Relaxed structures: Imma Zn2SnO4(101) [spinel (111)] on P-3m1 PtS2(0001)

2 cells of Zn2SnO4(101) on 6 of PtS2(0001), with [1-1-1] along [1-100]; the film is strained by +1.4% and −1.2% in the plane and +0.0% along its normal. The learned potential PET-MAD placed the film on the substrate, for up to three pairs of terminations. DFT then relaxed up to 6 Å on each side of the interface, with the rest of the substrate held and the rest of the film rigid, and the same atoms of each slab alone.

The interface (80 O, 30 Pt, 60 S, 20 Sn and 40 Zn atoms), relaxed in r2SCAN+rVV10:
230
Lattice="0 6.1594 0 -10.6684 0 0 0 0 64" pbc="T T F"
S -8.894 1.02 7.532
S -5.338 1.02 7.532
S -1.782 1.02 7.532
S -7.116 4.1 7.532
S -3.56 4.1 7.532
S -0.004 4.1 7.532
Pt -8.894 3.072 8.769
Pt -5.338 3.072 8.769
Pt -1.782 3.072 8.769
Pt -7.116 6.152 8.769
Pt -3.56 6.152 8.769
Pt -0.004 6.152 8.769
S -7.116 2.048 9.982
S -3.56 2.048 9.982
S -0.004 2.048 9.982
S -8.895 5.128 9.982
S -5.338 5.128 9.982
S -1.782 5.128 9.982
S -8.89 1.027 12.615
S -5.334 1.027 12.615
S -1.778 1.027 12.615
S -7.112 4.106 12.615
S -3.556 4.106 12.615
S 0 4.106 12.615
Pt -7.112 0 13.84
Pt -3.556 0 13.84
Pt 0 0 13.84
Pt -8.89 3.08 13.84
Pt -5.334 3.08 13.84
Pt -1.778 3.08 13.84
S -7.112 2.053 15.065
S -3.556 2.053 15.065
S 0 2.053 15.065
S -8.89 5.133 15.065
S -5.334 5.133 15.065
S -1.778 5.133 15.065
S -8.89 1.027 17.709
S -5.334 1.027 17.709
S -1.778 1.027 17.709
S -7.112 4.106 17.709
S -3.556 4.106 17.709
S 0 4.106 17.709
Pt -7.112 0 18.934
Pt -3.556 0 18.934
Pt 0 0 18.934
Pt -8.89 3.08 18.934
Pt -5.334 3.08 18.934
Pt -1.778 3.08 18.934
S -7.112 2.053 20.159
S -3.556 2.053 20.159
S 0 2.053 20.159
S -8.89 5.133 20.159
S -5.334 5.133 20.159
S -1.778 5.133 20.159
S -8.89 1.027 22.802
S -5.334 1.027 22.802
S -1.778 1.027 22.802
S -7.112 4.106 22.802
S -3.556 4.106 22.802
S 0 4.106 22.802
Pt -7.112 0 24.027
Pt -3.556 0 24.027
Pt 0 0 24.027
Pt -8.89 3.08 24.027
Pt -5.334 3.08 24.027
Pt -1.778 3.08 24.027
S -7.112 2.053 25.252
S -3.556 2.053 25.252
S 0 2.053 25.252
S -8.89 5.133 25.252
S -5.334 5.133 25.252
S -1.778 5.133 25.252
S -8.929 1.016 27.895
S -5.288 0.998 27.882
S -7.102 4.106 27.861
S -1.763 1.026 27.992
S -3.51 4.123 27.961
S -0.031 4.114 27.971
Pt -8.912 3.078 29.111
Pt -5.303 3.082 29.093
Pt -7.099 6.123 29.085
Pt -0.007 0.007 29.2
Pt -1.765 3.095 29.215
Pt -3.537 6.153 29.191
S -7.1 2.038 30.191
S -10.64 2.064 30.433
S -3.571 2.058 30.411
S -8.859 5.12 30.377
S -5.348 5.111 30.371
S -1.771 5.147 30.482
Zn -6.985 2.166 32.365
Zn -3.506 1.997 33.168
Zn -8.839 5.108 33.163
O -2.6 0.391 33.379
O -7.855 0.633 33.386
O -5.418 1.995 33.435
O -7.887 3.46 33.446
O -2.584 3.631 33.372
O -0.008 5.107 33.404
O -10.529 2.091 33.485
O -5.303 5.14 33.544
Zn -0.845 0.512 34.381
Sn -0.832 3.595 34.469
Sn -3.484 5.112 34.477
Sn -6.144 0.457 34.648
Sn -8.873 2.038 34.649
Zn -6.131 3.598 34.707
O -9.762 0.594 35.743
O -7.085 1.976 35.724
O -1.584 2.072 35.676
O -4.386 3.697 35.736
O -1.757 5.05 35.657
O -4.407 0.423 35.753
O -9.78 3.512 35.756
O -6.971 5.144 35.781
Zn -3.42 2.087 36.348
Zn -8.851 5.153 36.379
Zn -0.031 1.959 37.006
Zn -5.254 5.063 37.04
Zn -1.812 4.934 37.662
Zn -7.15 1.861 37.762
O -6.179 0.247 38.344
O -0.845 0.448 38.334
O -9.027 1.889 38.342
O -3.52 1.976 38.342
O -0.845 3.326 38.344
O -6.179 3.528 38.334
O -3.693 4.968 38.342
O -8.854 5.056 38.342
Sn -9.779 0.373 39.494
Zn -4.446 0.373 39.494
Sn -1.778 1.913 39.495
Zn -9.78 3.453 39.494
Sn -4.445 3.453 39.494
Sn -7.112 4.993 39.495
O -2.715 0.499 40.646
O -0.037 1.848 40.648
O -5.2 1.937 40.645
O -8.049 3.579 40.646
O -5.371 4.928 40.648
O -10.534 5.016 40.645
O -8.047 0.297 40.657
O -2.713 3.376 40.657
Zn -7.071 1.975 41.256
Zn -1.737 5.055 41.256
Zn -3.586 1.866 41.957
Zn -8.92 4.946 41.957
Zn -0.096 1.758 42.658
Zn -5.43 4.838 42.658
O -9.789 0.153 43.269
O -4.455 0.355 43.259
O -1.969 1.795 43.267
O -7.13 1.883 43.266
O -4.455 3.233 43.269
O -9.789 3.435 43.259
O -7.303 4.875 43.267
O -1.796 4.963 43.266
Zn -8.056 0.28 44.419
Sn -2.721 0.28 44.419
Sn -5.388 1.819 44.42
Sn -8.055 3.359 44.419
Zn -2.722 3.36 44.419
Sn -0.054 4.899 44.42
O -0.989 0.203 45.582
O -6.325 0.406 45.57
O -8.81 1.843 45.57
O -3.647 1.754 45.572
O -6.323 3.283 45.582
O -0.991 3.486 45.57
O -8.981 4.834 45.572
O -3.476 4.923 45.57
Zn -0.013 1.881 46.181
Zn -5.347 4.961 46.181
Zn -7.196 1.773 46.882
Zn -1.862 4.852 46.882
Zn -3.706 1.665 47.583
Zn -9.04 4.744 47.583
O -2.731 0.06 48.193
O -8.065 0.262 48.183
O -5.579 1.702 48.191
O -0.072 1.789 48.191
O -8.065 3.139 48.193
O -2.731 3.341 48.183
O -0.245 4.781 48.191
O -5.406 4.869 48.191
Sn -6.331 0.186 49.343
Zn -0.998 0.186 49.343
Sn -8.998 1.726 49.345
Zn -6.332 3.266 49.343
Sn -0.997 3.266 49.343
Sn -3.664 4.806 49.345
O -4.599 0.11 50.506
O -9.935 0.312 50.495
O -7.257 1.661 50.497
O -1.752 1.75 50.495
O -9.934 3.189 50.506
O -4.601 3.392 50.495
O -1.923 4.74 50.497
O -7.086 4.829 50.495
Zn -3.623 1.788 51.106
Zn -8.957 4.868 51.106
Zn -0.095 1.684 51.836
Zn -5.517 4.726 51.807
Zn -7.366 1.55 52.488
Zn -1.925 4.64 52.458
O -1.025 0.131 53.075
O -9.203 1.578 53.131
O -1.057 3.031 53.089
O -6.342 3.208 53.081
O -3.79 4.644 53.09
O -9.002 4.765 53.122
O -6.368 6.115 53.084
O -3.708 1.643 53.185
Zn -4.653 0.032 54.14
Sn -1.891 1.591 54.226
Sn -4.643 3.188 54.24
Sn -9.937 0.037 54.334
Sn -7.297 4.694 54.336
Zn -9.915 3.113 54.458
O -0.231 1.533 55.341
O -5.474 4.695 55.289
O -8.194 0.008 55.423
O -8.171 3.26 55.411
O -0.091 4.675 55.362
O -2.859 0.149 55.495
O -5.402 1.681 55.518
O -2.926 2.996 55.54
Zn -7.332 1.645 55.593
Zn -1.898 4.655 55.579
Zn -3.803 1.451 56.446

The strained slab of Imma Zn2SnO4(101) [spinel (111)] alone (80 O, 20 Sn and 40 Zn atoms), relaxed in r2SCAN+rVV10:
140
Lattice="0 6.1594 0 -10.6684 0 0 0 0 38.4" pbc="T T F"
Zn -6.971 2.196 7.147
O -7.844 0.653 8.092
O -5.382 1.962 8.107
Zn -3.454 1.998 8.051
O -7.912 3.483 8.13
Zn -8.857 5.147 8.079
O -2.606 0.381 8.197
O -2.579 3.633 8.182
O -0.006 5.12 8.239
O -10.534 2.104 8.268
O -5.304 5.112 8.322
Zn -0.852 0.526 9.153
Sn -0.83 3.602 9.266
Sn -3.481 5.106 9.267
Sn -6.133 0.455 9.382
Sn -8.878 2.051 9.397
Zn -6.124 3.606 9.481
O -7.066 1.996 10.439
O -4.426 0.436 10.526
O -9.722 0.608 10.517
O -1.574 2.074 10.473
O -9.751 3.515 10.533
O -4.398 3.689 10.522
O -1.766 5.043 10.464
O -6.988 5.16 10.522
Zn -3.408 2.09 11.14
Zn -8.851 5.162 11.172
Zn -0.017 1.958 11.785
Zn -5.251 5.078 11.816
Zn -7.146 1.867 12.528
Zn -1.803 4.937 12.452
O -6.172 0.252 13.123
O -0.838 0.454 13.113
O -9.021 1.894 13.121
O -3.513 1.982 13.121
O -0.838 3.332 13.123
O -6.172 3.534 13.113
O -3.687 4.974 13.121
O -8.847 5.061 13.121
Sn -9.773 0.378 14.273
Zn -4.439 0.379 14.273
Sn -1.771 1.919 14.275
Zn -9.773 3.458 14.273
Sn -4.438 3.458 14.273
Sn -7.105 4.998 14.275
O -8.041 0.302 15.436
O -2.708 0.505 15.425
O -5.194 1.942 15.424
O -0.03 1.853 15.427
O -2.706 3.382 15.436
O -8.042 3.585 15.425
O -5.364 4.933 15.427
O -10.528 5.022 15.424
Zn -7.064 1.98 16.036
Zn -1.73 5.06 16.036
Zn -3.579 1.872 16.736
Zn -8.914 4.951 16.736
Zn -0.089 1.764 17.437
Zn -5.424 4.843 17.437
O -9.782 0.159 18.048
O -4.448 0.36 18.038
O -1.962 1.801 18.046
O -7.123 1.888 18.046
O -4.448 3.238 18.048
O -9.782 3.44 18.038
O -7.297 4.88 18.046
O -1.789 4.968 18.046
Zn -8.049 0.285 19.198
Sn -2.714 0.285 19.198
Sn -5.381 1.825 19.199
Sn -8.049 3.365 19.198
Zn -2.715 3.365 19.198
Sn -0.047 4.905 19.199
O -6.318 0.411 20.349
O -8.804 1.849 20.349
O -0.984 3.491 20.349
O -3.469 4.928 20.349
O -0.982 0.209 20.361
O -3.64 1.76 20.351
O -6.317 3.288 20.361
O -8.974 4.84 20.351
Zn -0.006 1.887 20.96
Zn -5.34 4.967 20.96
Zn -7.189 1.778 21.661
Zn -1.855 4.858 21.661
Zn -3.7 1.67 22.362
Zn -9.034 4.75 22.362
O -2.724 0.065 22.973
O -8.058 0.267 22.963
O -5.572 1.707 22.971
O -0.065 1.795 22.97
O -8.058 3.145 22.973
O -2.724 3.347 22.963
O -0.238 4.787 22.971
O -5.399 4.875 22.97
Sn -6.324 0.192 24.123
Zn -0.991 0.192 24.122
Sn -8.991 1.732 24.124
Zn -6.325 3.271 24.122
Sn -0.99 3.271 24.123
Sn -3.657 4.811 24.124
O -4.592 0.115 25.285
O -9.928 0.318 25.274
O -7.25 1.666 25.276
O -1.745 1.755 25.274
O -9.927 3.195 25.285
O -4.594 3.398 25.274
O -1.916 4.746 25.276
O -7.079 4.835 25.274
Zn -3.616 1.793 25.885
Zn -8.95 4.873 25.885
Zn -0.088 1.69 26.616
Zn -5.51 4.731 26.586
Zn -1.918 4.645 27.237
Zn -7.359 1.555 27.267
O -1.018 0.136 27.854
O -9.196 1.583 27.91
O -1.05 3.037 27.869
O -6.336 3.213 27.86
O -3.783 4.649 27.869
O -8.995 4.771 27.901
O -6.362 6.121 27.863
O -3.701 1.649 27.964
Zn -4.646 0.037 28.919
Sn -1.884 1.597 29.006
Sn -4.636 3.193 29.019
Sn -9.93 0.042 29.113
Sn -7.29 4.7 29.115
Zn -9.909 3.119 29.237
O -0.224 1.539 30.121
O -5.467 4.7 30.068
O -0.084 4.681 30.141
O -8.187 0.013 30.202
O -8.164 3.266 30.191
O -2.852 0.155 30.275
O -5.396 1.686 30.298
O -2.919 3.001 30.319
Zn -7.325 1.65 30.372
Zn -1.891 4.661 30.358
Zn -3.796 1.456 31.226
